Relaxed structures from a DFT study of these cases:
- an O vacancy with added 2 H near the interface of amorphous HfO2 on amorphous In2O3
- an O vacancy near the interface of amorphous HfO2 on amorphous In2O3

They can include metastable forms and reference structures, such as a clean host or a free molecule. Learned potentials proposed many of the starting structures, and made any amorphous part.

A periodic cell (H2Hf40In52O157, charge +2), relaxed in r2SCAN:
251
Lattice="11 0 0 0 11 0 0 0 26.2338" pbc="T T T"
O 10.889 9.506 0.009
Hf 7.72 8.163 0.201
Hf 5.59 5.486 0.324
O 9.529 7.163 0.264
O 5.849 9.482 0.254
O 10.987 4.605 0.442
O 3.907 6.463 0.532
In 9.839 0.246 0.631
O 1.07 0.844 0.576
In 1.821 5.715 0.557
O 7.731 0.899 0.751
O 2.719 3.698 1.003
O 2.8 9.675 1.121
In 5.726 0.357 1.384
In 0.768 2.923 1.416
In 4.334 8.302 1.415
O 3.78 1.285 1.591
O 6.519 7.216 1.66
O 8.674 9.362 1.654
O 9.911 2.008 1.889
In 10.721 8.322 1.877
In 7.922 2.856 2.036
O 5.575 4.615 2.106
O 1.503 7.238 2.093
In 2.127 0.156 2.442
O 6.091 2.025 2.651
In 4.183 3.073 2.697
O 1.001 4.753 2.943
O 0.197 10.184 3.059
O 8.196 4.667 3.179
O 5.613 10.148 3.205
O 1.371 1.952 3.303
In 7.474 9.152 3.294
O 4.276 7.448 3.399
In 6.383 5.976 3.471
In 10.135 5.341 3.611
O 9.976 7.455 3.719
In 2.357 6.416 3.792
In 10.297 1.421 3.906
O 8.253 1.926 4.074
O 3.498 4.494 4.192
O 7.086 7.596 4.521
O 2.69 10.524 4.483
In 6.341 0.914 4.551
O 4.351 1.974 4.651
In 1.56 3.593 4.683
O 10.406 3.412 4.8
In 4.25 9.007 4.844
O 7.878 10.369 4.941
In 0.798 9.559 4.998
O 2.238 8.022 5.288
In 8.235 3.632 5.356
O 6.369 5.018 5.432
O 1.291 5.571 5.616
In 8.892 7.523 5.614
O 10.726 0.448 5.688
O 9.217 5.502 5.705
In 4.787 3.679 5.82
In 3.215 0.833 6.096
O 5.116 10.641 6.144
O 6.707 2.39 6.199
O 1.864 2.527 6.45
O 10.342 8.865 6.434
O 4.61 7.854 6.645
In 8.994 10.571 6.63
In 10.751 4.939 7.016
In 2.622 6.716 7.014
In 6.009 6.282 7.186
O 7.582 7.847 7.221
O 4.161 5.138 7.275
In 0.327 1.561 7.508
O 4.222 2.26 7.491
O 9.735 3.09 7.529
O 1.881 10.822 7.574
In 5.776 9.264 7.829
In 6.048 1.342 7.85
O 7.433 10.738 8.076
O 1.549 4.995 8.195
O 10.154 0.037 8.403
O 10.113 6.45 8.371
In 0.258 9.131 8.44
In 2.989 3.597 8.513
O 7.296 5.087 8.639
O 1.712 7.713 8.625
O 4.742 10.858 8.953
In 8.267 7.113 9.119
O 5.934 7.582 9.114
O 1.525 2.1 9.336
In 2.728 0.306 9.444
In 8.742 3.486 9.369
O 6.634 2.293 9.643
O 9.576 8.83 9.745
In 0.725 6.041 9.774
In 8.628 10.763 9.997
O 4.034 4.074 10.221
In 6.029 4.395 10.195
O 10.414 4.388 10.198
O 1.368 9.965 10.524
O 9.339 1.777 10.661
In 5.552 0.693 10.796
O 6.687 9.926 10.843
In 0.453 2.849 11.028
H 0.803 10.589 11.005
O 7.921 7.242 11.21
In 5.66 7.921 11.158
O 3.562 0.961 11.271
O 7.845 4.192 11.341
O 3.534 7.374 11.262
O 0.436 7.123 11.505
O 1.667 4.714 11.566
O 5.729 5.824 11.735
In 9.657 8.248 11.867
In 3.655 5.359 11.985
In 1.982 8.46 12.039
O 8.987 10.29 12.108
In 8.089 2.433 12.362
O 6.53 1.117 12.536
O 1.006 1.804 12.758
In 7.657 5.809 12.779
In 3.124 2.134 12.944
H 10.194 3.911 12.965
In 0.191 5.451 12.993
O 4.43 3.668 13.142
O 5.825 8.571 13.18
In 7.086 10.194 13.204
O 0.215 9.072 13.301
O 9.485 6.783 13.46
O 3.168 9.07 13.596
In 10.162 10.834 13.734
O 9.325 1.745 13.922
O 7.199 3.498 14.113
O 4.007 6.077 14.193
O 1.513 4.053 14.311
O 3.662 1.002 14.588
O 6.736 6.012 14.623
Hf 0.205 2.652 14.681
O 0.844 6.525 14.691
O 8.819 9.364 14.685
Hf 5.38 4.337 14.828
Hf 4.551 8.09 14.779
In 2.265 10.432 14.852
O 6.944 0.375 15.121
O 0.531 0.555 15.137
Hf 10.491 7.991 15.187
Hf 7.952 2.27 15.593
O 9.717 3.685 15.625
Hf 2.439 5.539 15.555
O 6.252 8.466 15.821
O 1.221 8.853 15.755
O 3.59 3.881 15.941
O 3.904 9.771 16.097
Hf 4.937 0.652 16.201
O 5.917 2.639 16.234
O 9.269 6.567 16.292
O 3.371 7.213 16.363
O 9.183 0.873 16.5
Hf 7.175 6.852 16.478
Hf 8.083 10.117 16.523
O 0.916 2.429 16.613
O 5.703 5.386 16.737
O 10.079 9.454 16.931
Hf 9.424 4.756 17.3
O 8.057 3.256 17.447
O 1.721 5.075 17.377
Hf 2.295 8.539 17.436
Hf 0.094 0.75 17.45
O 6.264 10.756 17.472
O 3.671 1.204 17.616
Hf 2.587 3.147 17.675
O 7.867 8.397 17.766
O 1.563 10.438 17.886
Hf 6.261 4.012 18.021
O 0.661 7.508 18.125
O 7.683 5.63 18.251
O 4.416 3.464 18.561
O 10.617 4.463 18.802
Hf 9.934 8.639 18.826
O 8.477 10.435 18.796
O 10.083 1.583 19.035
O 1.505 1.694 18.962
Hf 6.574 9.706 19.138
O 3.203 9.077 19.224
Hf 2.947 0.182 19.396
Hf 1.212 5.847 19.388
O 5.856 7.863 19.373
O 3.145 6.318 19.544
O 2.147 3.919 19.645
O 9.07 7.21 19.908
O 4.989 10.767 19.905
O 6.151 4.487 20.085
Hf 0.251 2.945 20.151
Hf 7.162 6.421 20.227
O 10.509 9.928 20.239
Hf 8.945 0.622 20.437
Hf 4.11 3.685 20.539
Hf 4.043 7.682 20.523
O 7.216 1.819 20.598
O 0.518 7.441 20.647
O 3.677 1.725 20.794
O 7.208 10.252 21.054
O 0.302 4.925 21.191
O 1.94 10.769 21.21
O 9.595 2.497 21.348
O 8.446 5.146 21.295
O 5.497 6.662 21.512
Hf 5.642 0.798 21.555
Hf 0.865 9.114 21.735
Hf 7.467 3.505 21.843
Hf 9.914 6.543 21.847
O 1.102 2.483 22.003
O 3.212 4.743 21.985
O 7.814 7.604 21.995
O 2.796 8.074 22.047
O 5.387 2.868 22.157
O 9.34 0.133 22.377
O 10.028 8.538 22.637
O 4.266 10.932 22.727
Hf 2.482 1.074 22.832
Hf 8.064 9.568 22.885
Hf 1.332 4.455 23.034
O 6.476 4.793 23.208
O 0.66 6.469 23.218
Hf 10.244 1.794 23.298
Hf 6.508 6.812 23.387
O 6.794 0.34 23.507
O 8.228 2.791 23.524
Hf 4.455 4.412 23.622
O 6.181 8.844 23.642
O 0.824 0.604 23.829
O 3.004 2.836 23.819
O 1.175 9.047 23.818
O 9.217 6.293 23.897
O 10.772 3.664 24.024
O 4.581 6.446 23.975
Hf 2.643 7.322 24.01
O 2.513 5.241 24.521
Hf 5.042 10.313 24.534
Hf 10.489 7.884 24.683
O 8.603 9.029 24.798
O 3.151 0.438 24.869
O 3.544 8.922 24.916
O 9.364 1.126 25.026
Hf 7.442 1.786 25.105
In 9.415 4.766 25.337
O 6.906 6.566 25.428
O 4.99 3.888 25.515
O 5.496 1.138 25.581
O 1.298 7.396 25.613
Hf 1.798 10.091 25.561
In 3.547 2.253 25.878
O 7.843 3.623 26.202

A periodic cell (H2Hf40In52O157, charge +2), relaxed in r2SCAN:
251
Lattice="11 0 0 0 11 0 0 0 26.2338" pbc="T T T"
O 7.78 3.677 0.003
O 10.868 9.498 0.005
Hf 7.72 8.114 0.221
O 9.535 7.146 0.263
O 5.798 9.418 0.306
Hf 5.72 5.404 0.352
O 10.981 4.587 0.459
In 1.859 5.66 0.499
O 3.99 6.351 0.503
In 9.799 0.233 0.649
O 1.026 0.846 0.58
O 7.702 0.899 0.75
O 2.707 3.668 1.012
O 2.74 9.695 1.094
In 4.18 8.235 1.31
In 5.705 0.314 1.416
In 0.745 2.901 1.418
O 3.765 1.27 1.615
O 6.636 7.045 1.608
O 8.679 9.369 1.635
O 9.876 2 1.922
In 10.794 8.303 1.855
O 1.623 7.226 2.022
In 7.89 2.866 2.066
O 5.626 4.549 2.147
In 2.101 0.154 2.453
O 6.096 1.976 2.671
In 4.203 3.052 2.716
O 1.011 4.762 2.958
O 0.232 10.128 3.072
O 8.204 4.672 3.225
O 1.337 1.954 3.308
O 4.335 7.454 3.337
In 7.522 9.234 3.303
O 5.649 10.181 3.272
In 6.356 6.011 3.475
In 10.144 5.33 3.61
O 10.059 7.435 3.683
In 2.396 6.414 3.769
In 10.271 1.46 3.952
O 8.24 1.985 4.121
O 3.525 4.513 4.183
O 7.14 7.634 4.465
O 2.726 10.548 4.475
In 6.366 0.939 4.612
O 4.381 2.014 4.678
In 1.593 3.598 4.671
In 4.295 9.027 4.799
O 10.421 3.441 4.881
In 0.852 9.586 5.04
O 7.959 10.41 4.956
O 2.3 8.025 5.247
In 8.211 3.716 5.366
O 6.372 5.077 5.443
In 8.95 7.576 5.541
O 1.355 5.585 5.625
O 10.739 0.46 5.695
O 9.26 5.558 5.748
In 4.8 3.716 5.851
In 3.261 0.854 6.106
O 5.147 10.663 6.124
O 6.724 2.454 6.257
O 1.908 2.546 6.427
O 10.416 8.851 6.477
O 4.645 7.899 6.638
In 9.042 10.535 6.683
In 10.837 4.948 6.981
In 2.655 6.74 7.003
In 6.035 6.338 7.206
O 7.661 7.899 7.152
O 4.177 5.187 7.287
In 0.356 1.61 7.482
O 4.257 2.295 7.521
O 1.921 10.849 7.514
O 9.863 3.18 7.694
In 5.791 9.356 7.797
In 6.116 1.452 7.964
O 7.459 10.793 8.091
O 1.547 4.963 8.248
O 10.184 0.113 8.41
In 0.43 9.313 8.532
In 3.045 3.635 8.562
O 1.586 7.611 8.563
O 7.242 5.134 8.659
O 9.955 6.004 8.692
O 4.781 10.898 8.979
In 8.284 7.246 9.071
O 6.063 7.687 9.07
O 1.563 2.118 9.304
In 2.768 0.341 9.447
In 9.026 4.074 9.422
O 9.602 8.872 9.675
O 6.547 2.257 9.829
In 0.852 6.005 9.901
In 8.663 10.819 10.011
In 6.091 4.339 10.248
O 4.08 4.141 10.251
O 1.466 9.997 10.307
O 9.345 1.768 10.686
O 10.627 4.381 10.708
In 5.512 0.693 10.892
O 6.752 9.969 10.876
In 0.34 2.493 10.957
O 3.752 7.418 11.043
In 5.806 7.954 11.13
O 8.018 7.244 11.201
O 3.53 1.016 11.334
O 7.956 4.258 11.362
O 0.531 7.32 11.551
O 1.859 5.041 11.658
In 2.231 8.595 11.658
O 5.86 5.852 11.752
In 9.72 8.295 11.788
In 3.813 5.475 12.013
H 0.819 10.539 12.055
O 9.063 10.246 12.189
In 8.092 2.446 12.33
O 6.574 1.101 12.595
O 1.013 1.883 12.788
In 7.739 5.879 12.826
O 0.768 9.968 12.848
In 3.097 2.286 12.975
In 0.288 5.475 12.974
O 4.542 3.689 13.125
O 5.925 8.513 13.188
In 7.125 10.174 13.201
H 10.175 4.066 13.309
O 9.602 6.95 13.496
O 3.231 8.934 13.463
O 9.331 1.752 13.914
In 10.116 10.823 13.929
O 7.226 3.444 14.128
O 4.081 6.059 14.214
O 1.642 3.997 14.277
O 3.659 0.995 14.521
In 2.238 10.431 14.535
Hf 0.207 2.704 14.667
O 6.831 5.947 14.686
Hf 4.55 8.074 14.735
O 8.91 9.274 14.727
Hf 5.433 4.283 14.839
O 0.772 6.38 14.868
O 6.963 0.286 15.136
O 0.562 0.63 15.183
Hf 10.386 7.798 15.398
O 1.087 8.915 15.507
Hf 7.946 2.204 15.596
Hf 2.487 5.495 15.558
O 9.675 3.604 15.709
O 6.239 8.434 15.828
O 3.621 3.822 15.949
O 3.797 9.763 15.985
Hf 4.89 0.606 16.165
O 5.905 2.57 16.212
O 3.328 7.234 16.308
O 9.173 6.45 16.386
O 9.194 0.779 16.479
O 0.908 2.518 16.632
Hf 7.089 6.808 16.563
Hf 8.059 10.041 16.563
O 5.659 5.327 16.772
O 10.014 9.287 16.978
Hf 2.215 8.63 17.232
Hf 0.103 0.826 17.421
Hf 9.345 4.651 17.369
O 1.825 5.063 17.404
O 7.997 3.141 17.504
O 6.204 10.697 17.478
O 3.641 1.127 17.6
Hf 2.599 3.122 17.679
O 7.813 8.347 17.804
O 1.445 10.433 17.885
O 0.654 7.468 17.972
Hf 6.227 3.945 18.058
O 7.627 5.548 18.314
O 4.417 3.349 18.596
O 10.642 4.45 18.785
O 8.452 10.412 18.789
Hf 9.976 8.592 18.896
O 10.056 1.598 19.026
O 1.499 1.681 18.962
O 3.129 9.033 19.065
Hf 6.554 9.658 19.141
Hf 1.24 5.841 19.322
O 5.818 7.809 19.306
Hf 2.907 0.133 19.377
O 3.156 6.259 19.607
O 2.139 3.895 19.652
O 9.002 7.205 19.929
O 4.918 10.624 19.968
O 6.089 4.461 20.126
Hf 0.241 2.938 20.152
Hf 7.103 6.396 20.259
O 10.476 9.953 20.275
Hf 8.93 0.604 20.43
Hf 4.004 7.731 20.449
O 0.444 7.488 20.502
O 7.179 1.794 20.606
Hf 4.085 3.645 20.562
O 3.674 1.67 20.79
O 7.192 10.226 21.058
O 0.285 4.927 21.167
O 1.917 10.747 21.201
O 8.425 5.112 21.284
O 9.579 2.476 21.355
O 5.438 6.729 21.485
Hf 5.616 0.751 21.565
Hf 0.84 9.099 21.723
Hf 9.889 6.516 21.823
Hf 7.426 3.485 21.854
O 1.092 2.474 21.998
O 3.186 4.704 22
O 7.782 7.561 22.03
O 2.755 8.102 21.99
O 5.354 2.825 22.19
O 9.301 0.13 22.393
O 10.001 8.513 22.615
Hf 2.467 1.067 22.831
O 4.238 10.913 22.754
Hf 8.049 9.55 22.892
Hf 1.313 4.448 23.009
O 0.71 6.5 23.111
O 6.418 4.817 23.157
Hf 10.217 1.787 23.306
Hf 6.397 6.842 23.373
O 6.769 0.346 23.524
O 8.199 2.816 23.551
Hf 4.421 4.394 23.639
O 6.149 8.866 23.644
O 0.803 0.6 23.834
O 2.98 2.817 23.831
O 1.142 9.052 23.806
O 9.308 6.253 23.896
O 4.493 6.45 23.913
O 10.765 3.654 24.022
Hf 2.592 7.32 23.962
O 2.47 5.224 24.522
Hf 5.007 10.302 24.558
Hf 10.466 7.873 24.671
O 8.588 9.001 24.794
O 3.128 0.441 24.875
O 3.499 8.905 24.928
O 9.336 1.142 25.044
Hf 7.403 1.778 25.112
In 9.414 4.747 25.349
O 6.9 6.561 25.363
O 5.008 3.846 25.507
Hf 1.749 10.117 25.536
O 5.472 1.098 25.614
O 1.265 7.35 25.584
In 3.543 2.24 25.893

A periodic cell (H2Hf40In52O157, charge +2), relaxed in r2SCAN:
251
Lattice="11 0 0 0 11 0 0 0 26.2338" pbc="T T T"
O 10.883 9.507 0
Hf 7.72 8.153 0.191
Hf 5.661 5.433 0.319
O 9.531 7.166 0.27
O 5.84 9.474 0.278
O 10.975 4.593 0.431
In 1.84 5.676 0.482
O 3.952 6.396 0.517
O 1.046 0.841 0.591
In 9.822 0.24 0.656
O 7.711 0.913 0.768
O 2.7 3.676 1.007
O 2.779 9.658 1.129
In 4.304 8.263 1.342
In 5.706 0.345 1.404
In 0.738 2.912 1.416
O 3.759 1.273 1.606
O 6.54 7.176 1.635
O 8.669 9.373 1.639
In 10.736 8.297 1.843
O 9.882 2.007 1.933
In 7.891 2.859 2.043
O 1.511 7.178 2.041
O 5.603 4.575 2.112
In 2.104 0.143 2.449
O 6.084 1.997 2.687
In 4.191 3.057 2.69
O 0.954 4.698 2.943
O 0.195 10.14 3.032
O 8.179 4.67 3.197
O 5.595 10.156 3.235
O 1.323 1.925 3.316
In 7.464 9.185 3.27
O 4.295 7.422 3.363
In 6.296 6.016 3.463
In 10.117 5.349 3.594
In 2.365 6.383 3.734
O 10.007 7.462 3.713
In 10.263 1.455 3.961
O 8.229 1.961 4.12
O 3.499 4.486 4.158
O 7.068 7.623 4.485
O 2.659 10.517 4.5
In 6.323 0.908 4.6
O 4.327 1.969 4.666
In 1.587 3.558 4.653
In 4.243 9.001 4.811
O 10.407 3.433 4.927
O 7.891 10.38 4.93
In 0.763 9.514 4.961
O 2.238 8 5.217
In 8.131 3.704 5.313
O 6.319 5.043 5.42
O 1.309 5.559 5.559
In 8.862 7.551 5.568
O 10.711 0.426 5.705
O 9.187 5.534 5.691
In 4.768 3.66 5.833
In 3.211 0.812 6.115
O 5.087 10.615 6.135
O 6.673 2.409 6.25
O 1.859 2.503 6.433
O 10.336 8.843 6.448
O 4.58 7.854 6.642
In 8.972 10.553 6.649
In 10.769 4.819 6.851
In 2.613 6.7 6.932
O 4.11 5.135 7.225
In 5.962 6.284 7.215
O 7.568 7.87 7.186
In 0.318 1.565 7.518
O 4.201 2.241 7.526
O 1.872 10.808 7.629
O 9.822 3.1 7.683
In 5.734 9.303 7.831
In 6.062 1.409 7.976
O 1.488 4.958 8.146
O 7.416 10.758 8.081
O 10.124 0.059 8.42
In 0.353 9.296 8.413
In 2.975 3.613 8.524
O 9.843 5.952 8.526
O 1.576 7.668 8.477
O 7.21 5.095 8.623
O 4.738 10.853 9.006
In 8.194 7.184 9.09
O 5.939 7.626 9.11
O 1.526 2.092 9.314
In 9.025 3.961 9.416
In 2.769 0.353 9.493
In 0.65 6.104 9.62
O 9.657 8.761 9.667
O 6.492 2.213 9.835
In 8.618 10.777 10.015
O 4.063 4.268 10.112
In 6.077 4.306 10.217
O 1.434 9.912 10.505
O 9.412 1.81 10.647
O 10.673 4.462 10.627
O 6.707 9.924 10.84
In 5.484 0.649 10.956
H 0.887 10.502 11.047
In 0.46 2.606 11.062
O 7.972 7.235 11.193
In 5.727 7.906 11.186
O 3.499 1.067 11.338
O 7.961 4.207 11.285
O 3.607 7.325 11.266
O 0.606 6.967 11.468
O 5.823 5.795 11.736
In 9.767 8.176 11.765
O 1.973 4.135 11.886
In 3.753 5.319 11.985
In 2.058 8.393 12.054
O 9.047 10.212 12.079
In 8.143 2.414 12.311
O 6.639 1.057 12.588
O 0.874 1.557 12.83
In 0.292 5.221 12.818
In 7.723 5.769 12.781
In 2.972 2.353 13.025
O 4.579 3.637 13.138
H 10.215 3.801 13.151
O 5.872 8.579 13.198
O 0.26 9.003 13.17
In 7.198 10.156 13.271
O 9.584 6.706 13.354
O 3.191 9.076 13.605
In 10.29 10.825 13.646
O 9.295 1.67 13.931
O 7.284 3.551 14.047
O 4.067 6.056 14.188
O 1.585 3.853 14.417
O 0.96 6.412 14.463
O 3.627 1.057 14.586
O 6.829 6.035 14.626
Hf 0.165 2.567 14.758
Hf 5.449 4.354 14.806
Hf 4.574 8.084 14.789
O 8.964 9.344 14.769
In 2.273 10.447 14.856
Hf 10.54 7.796 14.977
O 6.985 0.352 15.151
O 0.512 0.49 15.214
Hf 2.48 5.488 15.527
Hf 7.957 2.281 15.557
O 9.712 3.675 15.635
O 1.13 8.788 15.697
O 6.238 8.446 15.858
O 3.653 3.889 15.955
O 3.908 9.772 16.069
Hf 4.949 0.666 16.163
O 5.939 2.656 16.173
O 9.355 6.549 16.239
O 3.346 7.211 16.322
O 9.187 0.976 16.535
Hf 7.235 6.881 16.472
Hf 8.181 10.189 16.583
O 0.9 2.408 16.673
O 5.741 5.435 16.727
O 10.184 9.766 17.197
Hf 9.436 4.743 17.299
O 1.725 5.074 17.348
O 8.04 3.279 17.437
Hf 2.273 8.546 17.379
Hf 0.083 0.689 17.51
O 6.261 10.738 17.456
O 3.718 1.225 17.611
Hf 2.593 3.119 17.656
O 8.01 8.42 17.73
O 1.693 10.467 17.794
Hf 6.263 4.049 18.005
O 0.673 7.505 18.121
O 7.721 5.658 18.244
O 4.427 3.482 18.551
O 10.624 4.46 18.807
Hf 10 8.635 18.872
O 8.396 10.5 18.861
O 1.513 1.647 19.007
O 10.075 1.587 19.082
Hf 6.555 9.721 19.135
O 3.199 9.039 19.186
O 5.884 7.849 19.329
Hf 2.963 0.167 19.37
Hf 1.225 5.833 19.366
O 2.142 3.896 19.62
O 3.167 6.26 19.568
O 9.061 7.224 19.942
O 4.978 10.757 19.912
O 6.165 4.499 20.076
Hf 0.254 2.934 20.152
Hf 7.174 6.428 20.222
O 10.528 9.957 20.261
Hf 8.92 0.646 20.467
Hf 4.114 3.698 20.521
Hf 4.048 7.674 20.488
O 7.205 1.836 20.63
O 0.507 7.461 20.611
O 3.702 1.732 20.783
O 7.161 10.26 21.097
O 0.315 4.933 21.183
O 1.973 10.756 21.21
O 8.451 5.154 21.31
O 9.588 2.52 21.382
O 5.502 6.678 21.493
Hf 5.625 0.811 21.553
Hf 0.88 9.117 21.73
Hf 9.92 6.549 21.841
Hf 7.469 3.52 21.863
O 1.103 2.48 22.005
O 3.204 4.732 21.985
O 7.81 7.613 22.018
O 2.808 8.076 22.02
O 5.382 2.891 22.166
O 9.321 0.144 22.406
O 10.035 8.544 22.636
O 4.271 10.946 22.746
Hf 2.474 1.071 22.828
Hf 8.057 9.571 22.892
Hf 1.332 4.455 23.018
O 6.473 4.809 23.218
O 0.693 6.488 23.185
Hf 10.239 1.8 23.316
Hf 6.473 6.831 23.372
O 6.794 0.356 23.556
O 8.222 2.822 23.562
Hf 4.453 4.402 23.613
O 6.176 8.856 23.669
O 0.817 0.605 23.831
O 3.002 2.829 23.82
O 1.19 9.056 23.808
O 9.265 6.29 23.904
O 4.554 6.449 23.934
O 10.779 3.67 24.023
Hf 2.64 7.325 23.983
O 2.502 5.237 24.523
Hf 5.036 10.323 24.547
Hf 10.491 7.887 24.672
O 8.609 9.03 24.802
O 3.137 0.431 24.879
O 3.545 8.909 24.935
O 9.361 1.157 25.062
Hf 7.425 1.78 25.112
In 9.401 4.749 25.325
O 6.912 6.567 25.401
O 4.985 3.87 25.506
O 5.476 1.136 25.612
O 1.3 7.399 25.599
Hf 1.79 10.082 25.56
In 3.533 2.247 25.878
O 7.788 3.67 26.228

A periodic cell (H2Hf40In52O157, charge +2), relaxed in r2SCAN:
251
Lattice="11 0 0 0 11 0 0 0 26.2338" pbc="T T T"
O 10.881 9.505 0.004
Hf 7.714 8.157 0.202
Hf 5.634 5.453 0.324
O 9.526 7.161 0.266
O 5.838 9.476 0.27
O 10.987 4.601 0.43
In 1.836 5.697 0.513
O 3.936 6.426 0.511
O 1.056 0.84 0.583
In 9.83 0.242 0.653
O 7.718 0.902 0.765
O 2.71 3.689 1.002
O 2.791 9.671 1.127
In 5.711 0.345 1.403
In 0.753 2.921 1.414
In 4.311 8.274 1.384
O 3.765 1.278 1.601
O 6.525 7.182 1.638
O 8.668 9.358 1.655
O 9.896 2.012 1.908
In 10.733 8.304 1.862
In 7.903 2.856 2.039
O 5.588 4.592 2.111
O 1.524 7.211 2.055
In 2.115 0.152 2.454
O 6.084 2.009 2.669
In 4.185 3.062 2.698
O 0.973 4.73 2.941
O 0.193 10.168 3.031
O 8.193 4.671 3.17
O 5.597 10.15 3.235
O 1.347 1.946 3.302
In 7.473 9.178 3.303
O 4.289 7.439 3.386
In 6.357 5.995 3.464
In 10.125 5.352 3.607
O 10.05 7.473 3.749
In 2.357 6.4 3.764
In 10.282 1.45 3.934
O 8.24 1.95 4.087
O 3.498 4.487 4.171
O 7.136 7.591 4.492
O 2.655 10.532 4.516
In 6.322 0.922 4.584
O 4.337 1.963 4.664
In 1.575 3.578 4.666
In 4.226 9.016 4.829
O 10.413 3.42 4.878
O 7.864 10.399 4.942
In 0.754 9.525 4.967
O 2.225 8.015 5.243
In 8.176 3.663 5.328
O 6.342 5.029 5.42
O 1.306 5.565 5.588
In 8.914 7.528 5.636
O 10.719 0.443 5.69
O 9.188 5.503 5.662
In 4.78 3.671 5.817
In 3.207 0.819 6.146
O 6.703 2.392 6.237
O 5.076 10.635 6.173
O 1.871 2.513 6.433
O 10.339 8.89 6.458
O 4.576 7.866 6.637
In 8.969 10.576 6.639
In 10.746 4.884 6.924
In 2.602 6.733 6.978
O 4.136 5.155 7.242
In 5.981 6.302 7.18
O 7.547 7.86 7.189
In 0.329 1.568 7.501
O 4.231 2.282 7.488
O 9.775 3.094 7.609
O 1.85 10.833 7.692
In 6.031 1.369 7.927
In 5.708 9.292 7.858
O 7.39 10.742 8.073
O 1.511 4.992 8.172
O 10.034 6.389 8.251
O 10.099 0.097 8.402
In 3 3.632 8.484
In 0.321 9.285 8.469
O 7.274 5.077 8.628
O 1.68 7.755 8.572
O 4.678 10.872 9.035
In 8.25 7.132 9.066
O 5.924 7.595 9.103
O 1.558 2.149 9.282
In 8.762 3.549 9.395
In 2.644 0.305 9.636
In 0.638 6.144 9.633
O 6.623 2.259 9.74
O 9.592 8.819 9.674
In 8.608 10.764 9.98
O 4.032 4.141 10.181
In 6.026 4.384 10.193
O 10.355 4.553 10.31
O 9.385 1.81 10.682
O 6.754 9.911 10.83
O 1.248 10.118 10.762
In 5.529 0.627 10.9
In 0.516 2.995 10.871
O 7.94 7.245 11.165
O 3.602 7.394 11.232
In 5.715 7.946 11.166
O 7.837 4.182 11.339
O 3.574 1.06 11.375
O 0.479 7.09 11.425
O 1.733 4.674 11.591
O 5.762 5.845 11.717
In 9.697 8.223 11.774
In 2.021 8.461 11.94
In 3.691 5.386 11.961
O 9.14 10.327 12.075
In 8.04 2.403 12.319
O 0.982 1.883 12.535
In 0.102 10.964 12.475
O 6.609 0.993 12.596
In 7.676 5.807 12.744
In 0.184 5.394 12.879
H 10.198 3.856 13.044
In 3.09 2.26 13.052
O 4.53 3.685 13.104
O 5.862 8.61 13.197
O 0.212 8.961 13.21
In 7.289 10.119 13.314
O 9.51 6.746 13.366
O 3.129 9.055 13.59
O 9.294 1.655 13.908
O 7.252 3.48 14.1
H 9.361 0.72 14.152
O 4.023 6.053 14.166
O 1.627 3.839 14.261
O 0.511 0.468 14.552
O 3.659 1.014 14.613
O 6.791 6.003 14.597
O 0.853 6.419 14.584
Hf 0.218 2.536 14.669
Hf 4.525 8.07 14.744
Hf 5.416 4.355 14.813
O 8.741 9.202 14.814
In 2.242 10.422 14.881
Hf 10.489 7.974 14.982
O 7.01 0.404 15.172
Hf 2.426 5.487 15.506
Hf 7.937 2.306 15.631
O 9.779 3.625 15.644
O 1.138 8.822 15.738
O 3.622 3.873 15.927
O 6.127 8.402 15.889
O 3.868 9.758 16.1
Hf 4.949 0.636 16.195
O 5.924 2.655 16.237
O 9.33 6.564 16.236
O 3.299 7.176 16.311
Hf 7.221 6.893 16.441
O 9.26 0.961 16.467
O 1.002 2.146 16.512
Hf 8.181 10.179 16.561
O 5.725 5.424 16.703
O 10.175 9.724 17.135
Hf 9.454 4.778 17.262
O 1.653 4.984 17.304
O 8.053 3.303 17.448
Hf 2.289 8.538 17.393
O 6.272 10.725 17.456
Hf 0.034 0.674 17.59
O 3.72 1.207 17.636
Hf 2.584 3.094 17.637
O 7.971 8.431 17.732
O 1.653 10.458 17.831
Hf 6.25 4.058 18
O 0.67 7.491 18.116
O 7.697 5.673 18.226
O 4.393 3.505 18.527
O 10.6 4.467 18.802
O 8.425 10.507 18.848
Hf 9.994 8.624 18.858
O 1.484 1.673 18.984
O 10.051 1.614 19.089
Hf 6.575 9.713 19.134
O 3.197 9.053 19.202
O 5.871 7.858 19.345
Hf 2.958 0.166 19.381
Hf 1.204 5.833 19.363
O 3.143 6.286 19.52
O 2.131 3.904 19.612
O 9.048 7.232 19.932
O 4.984 10.755 19.906
O 6.145 4.497 20.065
Hf 0.243 2.957 20.167
Hf 7.163 6.425 20.211
O 10.544 9.961 20.224
Hf 8.903 0.65 20.482
Hf 4.098 3.698 20.512
Hf 4.039 7.666 20.488
O 7.198 1.841 20.624
O 0.492 7.458 20.608
O 3.691 1.733 20.769
O 7.177 10.268 21.085
O 0.305 4.937 21.179
O 1.958 10.767 21.213
O 8.438 5.156 21.301
O 9.581 2.521 21.385
O 5.492 6.665 21.489
Hf 5.619 0.81 21.551
Hf 0.876 9.116 21.727
Hf 9.904 6.556 21.844
Hf 7.457 3.523 21.865
O 1.1 2.489 22.005
O 3.196 4.739 21.971
O 7.803 7.615 22.012
O 2.794 8.074 22.015
O 5.37 2.891 22.156
O 9.329 0.139 22.402
O 10.028 8.549 22.628
O 4.262 10.95 22.74
Hf 2.469 1.078 22.836
Hf 8.05 9.572 22.897
Hf 1.326 4.464 23.025
O 6.467 4.809 23.215
O 0.68 6.491 23.184
Hf 10.233 1.806 23.321
Hf 6.472 6.83 23.373
O 6.789 0.352 23.541
O 8.212 2.809 23.551
Hf 4.445 4.41 23.609
O 6.168 8.857 23.656
O 0.814 0.616 23.837
O 2.996 2.838 23.818
O 1.179 9.062 23.807
O 9.25 6.298 23.9
O 4.551 6.456 23.931
O 10.767 3.679 24.02
Hf 2.634 7.332 23.988
O 2.501 5.245 24.516
Hf 5.033 10.324 24.546
Hf 10.486 7.894 24.676
O 8.601 9.031 24.803
O 3.139 0.441 24.876
O 3.537 8.922 24.921
O 9.358 1.149 25.054
Hf 7.426 1.785 25.117
In 9.403 4.772 25.342
O 6.903 6.572 25.404
O 4.985 3.882 25.5
O 5.481 1.139 25.607
O 1.293 7.399 25.598
Hf 1.79 10.092 25.567
In 3.541 2.255 25.88
O 7.806 3.655 26.217
